Relaxed surfaces of Cd7SiAs6 (P213)

Miller indices refer to the conventional cell with roughly a = 11.0 Å. A slab's termination, or an adsorbate's site, needn't be the most stable one. Unless it was free, the lattice is the bulk crystal's, which may come from another functional.

A (110) slab (48 As, 56 Cd and 8 Si atoms), relaxed in r2SCAN+rVV10 with the first 46 atoms held:
112
Lattice="11.0843 0 0 0 15.6755 0 0 0 30.1259" pbc="T T F"
Cd 1.981 1.269 11.829
Cd 5.546 3.79 11.857
As 10.863 0 12.79
Cd 5.615 11.77 12.916
As 4.211 1.883 13.104
As 8.314 3.919 13.102
Cd 11.011 4.106 13.09
As 4.384 5.848 13.106
As 0.222 7.524 13.104
Si 5.536 7.838 13.095
Cd 9.811 9.639 13.104
As 8.312 11.758 13.104
Si 5.548 15.667 13.104
Cd 11.08 13.003 13.232
As 4.137 9.653 13.28
As 4.134 13.863 13.278
Cd 9.103 6.563 14.372
Cd 9.286 1.404 14.501
Cd 1.799 9.236 14.507
Cd 1.274 0 14.905
As 6.947 0.177 14.918
Cd 2.629 6.017 15.028
As 6.874 7.838 14.987
As 1.332 11.757 15.139
Cd 8.172 13.577 15.098
As 1.405 3.742 15.208
Cd 6.816 3.919 15.221
Cd 3.743 2.515 15.624
Cd 7.341 10.359 15.619
Cd 3.561 13.031 15.753
As 9.676 5.732 16.848
As 9.679 9.942 16.846
Cd 5.538 6.592 16.893
As 2.772 0 17.024
As 9.753 2.036 17.022
Si 0.006 3.927 17.022
As 2.77 7.836 17.022
Cd 4.269 9.956 17.022
Si 11.078 11.757 17.031
As 5.764 12.07 17.022
As 9.926 13.746 17.02
Cd 5.469 15.488 17.036
Cd 0.073 7.825 17.209
As 5.321 3.919 17.336
Cd 0.004 0.129 18.269
Cd 7.523 2.65 18.297
As 1.323 11.573 7.004
As 1.275 3.765 7.063
Cd 1.912 6.091 7.789
Cd 2.142 13.809 7.828
Cd 3.331 10.645 8.343
Cd 7.641 12.064 8.336
Cd 7.772 4.18 8.533
Cd 3.18 2.901 8.637
As 9.536 2.161 8.831
As 9.69 13.627 8.783
As 9.771 5.882 8.942
As 9.51 9.905 8.852
Si 10.999 11.692 8.933
Cd 0.049 0.139 9.057
Si 11.052 3.916 9.05
As 2.786 0.162 9.286
As 5.354 4.185 9.27
As 2.625 8.031 9.288
As 5.397 11.685 9.601
Cd 4.944 6.722 9.763
Cd 5.104 14.283 9.75
Cd 10.951 8.046 10.15
Cd 7.667 10.32 10.735
As 1.351 3.795 10.932
As 0.965 11.78 11.031
Cd 8.361 2.05 11.143
Cd 8.505 5.919 11.25
As 6.816 7.905 11.168
Cd 2.699 9.894 11.224
Cd 2.496 13.862 11.237
As 6.83 15.61 11.163
Cd 8.718 13.795 11.253
Cd 2.374 6.196 11.419
Cd 7.916 13.398 18.707
Cd 8.038 5.732 18.889
Cd 3.175 5.799 18.873
Cd 8.241 9.701 18.902
Cd 2.963 13.676 18.876
Cd 2.819 1.869 18.983
As 1.287 3.985 18.963
As 1.274 11.69 18.958
As 6.507 7.815 19.094
As 6.893 0.124 19.194
Cd 2.125 9.275 19.391
Cd 5.408 11.549 19.976
Cd 10.646 5.311 20.376
Cd 10.486 12.873 20.363
As 10.939 7.909 20.525
As 8.328 3.757 20.84
As 8.167 11.563 20.838
As 10.897 15.409 20.856
Si 5.51 0.003 21.076
Cd 5.591 3.779 21.069
Si 5.457 7.902 21.193
As 4.228 13.712 21.184
As 3.994 1.758 21.295
As 4.148 5.968 21.343
As 3.968 9.689 21.274
Cd 8.723 1.018 21.488
Cd 2.23 15.414 21.593
Cd 2.099 7.53 21.79
Cd 8.873 8.95 21.783
Cd 7.685 5.785 22.298
Cd 7.454 13.504 22.337
As 6.817 0.154 23.063
As 6.865 8.021 23.122

A (110) slab (48 As, 56 Cd and 8 Si atoms), relaxed in r2SCAN+rVV10 with the first 46 atoms held:
112
Lattice="11.0843 0 0 0 15.6755 0 0 0 30.3723" pbc="T T F"
Cd 1.981 9.107 11.952
Cd 5.546 11.628 11.981
As 10.863 7.838 12.913
Cd 5.615 3.932 13.04
Si 5.536 0 13.218
Cd 9.811 1.801 13.227
As 8.312 3.92 13.227
Si 5.548 7.83 13.227
As 4.211 9.721 13.227
As 8.314 11.757 13.225
Cd 11.011 11.944 13.214
As 4.384 13.686 13.229
As 0.222 15.362 13.227
As 4.137 1.815 13.403
Cd 11.08 5.165 13.356
As 4.134 6.025 13.401
Cd 9.103 14.401 14.496
Cd 1.799 1.398 14.63
Cd 9.286 9.241 14.625
Cd 1.274 7.838 15.028
As 6.947 8.014 15.042
As 6.874 0 15.11
Cd 8.172 5.74 15.221
Cd 2.629 13.855 15.151
As 1.332 3.919 15.262
As 1.405 11.58 15.331
Cd 6.816 11.757 15.345
Cd 7.341 2.521 15.742
Cd 3.743 10.353 15.748
Cd 3.561 5.194 15.877
As 9.679 2.104 16.969
As 9.676 13.57 16.971
Cd 5.538 14.429 17.017
As 2.77 -0.002 17.146
Cd 4.269 2.118 17.146
As 5.764 4.232 17.146
As 9.926 5.908 17.144
As 2.772 7.838 17.147
As 9.753 9.874 17.146
Si 0.006 11.765 17.146
Si 11.078 3.919 17.154
Cd 5.469 7.651 17.159
Cd 0.073 15.662 17.333
As 5.321 11.757 17.459
Cd 0.004 7.967 18.392
Cd 7.523 10.488 18.42
As 1.356 3.778 7.045
As 1.15 11.656 7.144
Cd 2.167 5.998 7.911
Cd 1.762 13.991 7.942
Cd 3.411 2.862 8.274
Cd 3.05 10.811 8.635
As 9.578 5.637 8.666
As 9.814 1.81 8.788
Cd 7.894 11.85 8.76
Si 11.007 3.808 8.98
As 9.631 9.844 9.098
As 9.779 13.668 9.099
Si 11.045 11.696 9.214
As 5.387 11.913 9.309
As 2.722 0.16 9.41
Cd 11.046 7.653 9.357
As 2.881 7.938 9.476
As 5.301 3.602 9.918
Cd 7.622 2.362 10.007
Cd 5.125 6.152 9.951
Cd 5.363 9.336 10.015
Cd 4.99 14.603 10.017
Cd 11.076 0.294 10.47
Cd 8.557 5.41 11.021
As 0.919 3.848 11.136
As 1.399 11.63 11.067
Cd 3.07 2.349 11.155
As 6.909 0.104 11.326
As 6.919 7.673 11.314
Cd 2.446 5.938 11.393
Cd 8.532 13.76 11.386
Cd 8.796 9.637 11.542
Cd 2.365 14.076 11.536
Cd 7.907 5.518 18.836
Cd 3.254 9.957 18.831
As 1.367 3.815 19.046
Cd 2.99 5.835 18.986
Cd 7.988 13.657 18.98
As 1.377 11.921 19.059
As 6.461 0.07 19.237
Cd 8.612 1.57 19.218
As 6.941 7.965 19.306
Cd 3.015 14.185 19.351
Cd 5.534 3.625 19.902
Cd 2.08 1.557 20.365
Cd 10.532 4.992 20.355
Cd 10.905 10.259 20.358
Cd 10.667 13.443 20.422
As 10.843 0.317 20.454
As 8.423 11.656 20.897
As 8.264 3.759 20.962
Cd 5.504 11.941 21.015
As 10.929 7.681 21.063
Si 5.503 7.899 21.158
As 4.237 5.927 21.274
As 4.089 9.75 21.274
Si 5.465 0.111 21.393
As 4.272 2.109 21.585
Cd 2.352 7.744 21.613
Cd 8.592 8.783 21.738
As 4.036 13.958 21.706
Cd 8.954 1.057 22.098
Cd 7.304 5.603 22.43
Cd 7.709 13.596 22.461
As 6.692 7.938 23.229
As 6.898 0.141 23.327
